Relaxed structures: I-42d AgAlS2(110) on Fm-3m CaF2(110)

2 cells of AgAlS2(110) on 4 of CaF2(110), with [1-1-1] along [1-1-2]; the film is strained by +4.3% and −3.7% in the plane and +0.2% along its normal. The learned potential PET-MAD placed the film on the substrate, for up to three pairs of terminations. DFT then relaxed up to 6 Å on each side of the interface, with the rest of the substrate held and the rest of the film rigid, and the same atoms of each slab alone.

The interface (18 Ag, 18 Al, 40 Ca, 80 F and 36 S atoms), relaxed in r2SCAN+rVV10:
192
Lattice="3.8374 5.4269 0 -11.5121 5.4269 0 0 0 50.4" pbc="T T F"
F 0.003 1.426 6.844
F -7.672 6.853 6.844
F -3.835 6.853 6.844
F 0.003 6.853 6.844
F -7.671 4 6.852
F -3.834 4 6.852
F 0.003 4 6.852
F -7.671 9.427 6.852
Ca -5.753 2.713 7.032
Ca -1.916 2.713 7.032
Ca -9.591 8.14 7.032
Ca -5.753 8.14 7.032
Ca 0.001 0 8.703
Ca -7.673 5.427 8.703
Ca -3.836 5.427 8.703
Ca 0.001 5.427 8.703
F -1.917 1.349 8.807
F -5.754 4.078 8.808
F -1.916 4.078 8.808
F 1.921 4.078 8.808
F -9.591 6.775 8.807
F -5.754 6.775 8.807
F -1.917 6.775 8.807
F -5.754 9.505 8.808
F 0.001 1.355 10.69
Ca -5.755 2.713 10.726
Ca -1.918 2.713 10.726
Ca 1.919 2.713 10.726
F -7.674 4.071 10.691
F -3.836 4.071 10.691
F 0.001 4.071 10.691
F -7.673 6.782 10.69
F -3.836 6.782 10.69
F 0.001 6.782 10.69
Ca -5.755 8.14 10.726
F -7.674 9.498 10.691
Ca 0 0 12.62
F -1.919 1.357 12.62
F -5.756 4.07 12.62
F -1.919 4.07 12.62
F 1.919 4.07 12.62
Ca -7.675 5.427 12.62
Ca -3.837 5.427 12.62
Ca 0 5.427 12.62
F -9.593 6.784 12.62
F -5.756 6.784 12.62
F -1.919 6.784 12.62
F -5.756 9.497 12.62
F 0 1.357 14.539
Ca -5.756 2.713 14.539
Ca -1.919 2.713 14.539
Ca 1.919 2.713 14.539
F -7.675 4.07 14.539
F -3.837 4.07 14.539
F 0 4.07 14.539
F -7.675 6.784 14.539
F -3.837 6.784 14.539
F 0 6.784 14.539
Ca -5.756 8.14 14.539
F -7.675 9.497 14.539
Ca 0 0 16.457
F -1.919 1.357 16.457
F -5.756 4.07 16.457
F -1.919 4.07 16.457
F 1.919 4.07 16.457
Ca -7.675 5.427 16.457
Ca -3.837 5.427 16.457
Ca 0 5.427 16.457
F -9.593 6.784 16.457
F -5.756 6.784 16.457
F -1.919 6.784 16.457
F -5.756 9.497 16.457
F 0 1.357 18.376
Ca -5.756 2.713 18.376
Ca -1.919 2.713 18.376
Ca 1.919 2.713 18.376
F -7.675 4.07 18.376
F -3.837 4.07 18.376
F 0 4.07 18.376
F -7.675 6.784 18.376
F -3.837 6.784 18.376
F 0 6.784 18.376
Ca -5.756 8.14 18.376
F -7.675 9.497 18.376
F -1.918 1.377 20.287
F -5.747 4.049 20.269
F -1.971 4.077 20.299
F 1.915 4.096 20.288
Ca -11.504 5.432 20.318
Ca -7.686 5.428 20.3
Ca -3.86 5.424 20.272
Ca 0.025 5.424 20.288
F -9.651 6.808 20.311
F -5.759 6.755 20.276
F -1.865 6.764 20.287
F -5.705 9.479 20.306
F -7.78 6.83 22.136
F -3.749 6.807 22.128
Ca -1.883 8.091 22.149
Ca -1.951 2.748 22.175
Ca 1.903 2.833 22.243
F -0.109 4.058 22.168
Ca -5.746 8.046 22.211
F -7.582 9.462 22.154
F -0.089 1.386 22.307
F -7.543 4.061 22.263
F -3.937 4.083 22.284
F 0.093 6.775 22.288
F 1.933 4.844 23.525
F -5.777 6.119 23.583
Ca -7.838 5.484 24.027
F -1.866 6.806 24.042
F -5.724 9.439 23.988
F -1.991 4.034 24.097
Ca -0.152 5.314 24.128
Ca -11.327 5.391 24.095
Ca -3.704 5.553 24.072
F -9.587 6.881 24.083
F -6.846 4 25.458
F -0.914 1.296 25.582
S 1.191 4.261 26.445
S -4.616 6.811 26.444
Al -3.873 8.855 26.844
S -3.58 2.37 26.853
S -9.355 5.063 26.908
Al 1.957 6.282 26.951
Ag -9.12 7.614 27.212
Ag -3.318 4.866 27.344
Ag 0.193 3.552 28.643
S -6.419 3.719 28.667
Ag -5.64 6.212 28.687
S -0.607 1.073 28.779
Al -0.91 7.634 28.782
Al -6.659 10.352 28.848
S -1.551 5.463 29.049
S -7.354 8.183 29.006
S -3.541 2.761 30.625
S -9.254 5.456 30.66
Al -2.798 4.894 30.841
Al -8.547 7.607 30.835
Ag -3.781 8.855 30.927
S 1.294 3.687 31
Ag 1.908 6.163 30.965
S -4.472 6.398 30.99
S -1.559 5.065 32.71
S -7.315 7.778 32.71
Ag -0.882 7.549 32.835
Ag -6.638 10.262 32.835
Al 0.083 3.534 32.89
Al -5.673 6.248 32.89
S -0.632 1.387 33.059
S -6.388 4.1 33.059
S 1.288 4.1 34.711
S -4.468 6.814 34.711
Ag -2.801 4.835 34.935
Al 2.002 6.248 34.882
Ag -8.557 7.548 34.935
Al -3.754 8.961 34.882
S -3.477 2.352 35.061
S -9.233 5.065 35.061
S -0.6 0.995 36.754
S -6.356 3.708 36.754
Ag 0.078 3.479 36.88
Ag -5.678 6.192 36.88
Al -0.876 7.605 36.935
Al -6.632 10.318 36.935
S -1.591 5.457 37.103
S -7.347 8.17 37.103
S -3.524 2.741 38.781
S -9.28 5.455 38.781
Al -2.794 4.896 38.92
Al -8.55 7.609 38.92
Ag 1.973 6.158 38.971
Ag -3.783 8.872 38.971
S 1.297 3.689 39.1
S -4.459 6.403 39.1
S -1.522 5.112 40.763
S -7.278 7.825 40.763
Al 0.066 3.515 41.001
Al -5.69 6.228 41.001
S -0.599 1.332 41.13
Ag -4.461 2.133 41.129
S -6.355 4.046 41.13
Ag -10.217 4.846 41.129
Al 1.526 6.248 42.471
Al -4.23 8.962 42.471
Ag -3.184 4.498 42.558
Ag -8.94 7.212 42.558
S 1.244 4.065 42.816
S -4.512 6.779 42.816
S -3.544 2.256 43.486
S -9.3 4.969 43.486

The strained slab of I-42d AgAlS2(110) alone (18 Ag, 18 Al and 36 S atoms), relaxed in r2SCAN+rVV10:
72
Lattice="3.8374 5.4269 0 -11.5121 5.4269 0 0 0 30.24" pbc="T T F"
S 1.263 4.069 6.527
S -4.493 6.782 6.527
S -3.567 2.28 7.144
S -9.323 4.994 7.145
Ag -3.232 4.83 7.457
Al 1.592 5.949 7.511
Ag -8.988 7.543 7.457
Al -4.164 8.662 7.511
Ag 0.258 3.603 8.779
Ag -5.498 6.316 8.778
S -0.606 1.065 8.914
S -6.362 3.778 8.914
Al -0.91 7.622 9.049
Al -6.666 10.336 9.049
S -1.559 5.452 9.28
S -7.315 8.165 9.28
S -3.525 2.738 10.883
S -9.281 5.452 10.883
Al -2.804 4.879 11.07
Al -8.56 7.592 11.07
S 1.273 3.672 11.201
Ag 1.965 6.144 11.154
S -4.483 6.385 11.201
Ag -3.791 8.858 11.153
S -1.566 5.064 12.934
S -7.322 7.777 12.934
Al 0.076 3.533 13.115
Al -5.68 6.247 13.115
Ag -0.889 7.548 13.06
Ag -6.645 10.261 13.06
S -0.639 1.385 13.284
S -6.395 4.099 13.284
S 1.281 4.099 14.935
S -4.476 6.812 14.935
Al 1.995 6.246 15.106
Al -3.761 8.96 15.106
Ag -2.808 4.833 15.159
Ag -8.565 7.547 15.159
S -3.485 2.35 15.286
S -9.241 5.064 15.286
S -0.607 0.993 16.979
S -6.363 3.707 16.979
Ag 0.07 3.478 17.104
Ag -5.686 6.191 17.104
Al -0.883 7.603 17.159
Al -6.639 10.317 17.159
S -1.599 5.455 17.328
S -7.354 8.169 17.328
S -3.531 2.74 19.006
S -9.287 5.453 19.006
Al -2.801 4.894 19.145
Al -8.557 7.608 19.145
Ag 1.965 6.157 19.196
Ag -3.791 8.87 19.196
S 1.29 3.688 19.325
S -4.466 6.401 19.325
S -1.529 5.111 20.988
S -7.285 7.824 20.988
Al 0.059 3.514 21.225
Al -5.698 6.227 21.225
S -0.606 1.331 21.355
Ag -4.468 2.132 21.353
S -6.362 4.044 21.355
Ag -10.224 4.845 21.353
Al 1.519 6.247 22.696
Al -4.237 8.96 22.696
Ag -3.192 4.497 22.783
Ag -8.948 7.21 22.783
S 1.237 4.064 23.04
S -4.519 6.777 23.04
S -3.551 2.254 23.71
S -9.307 4.968 23.71
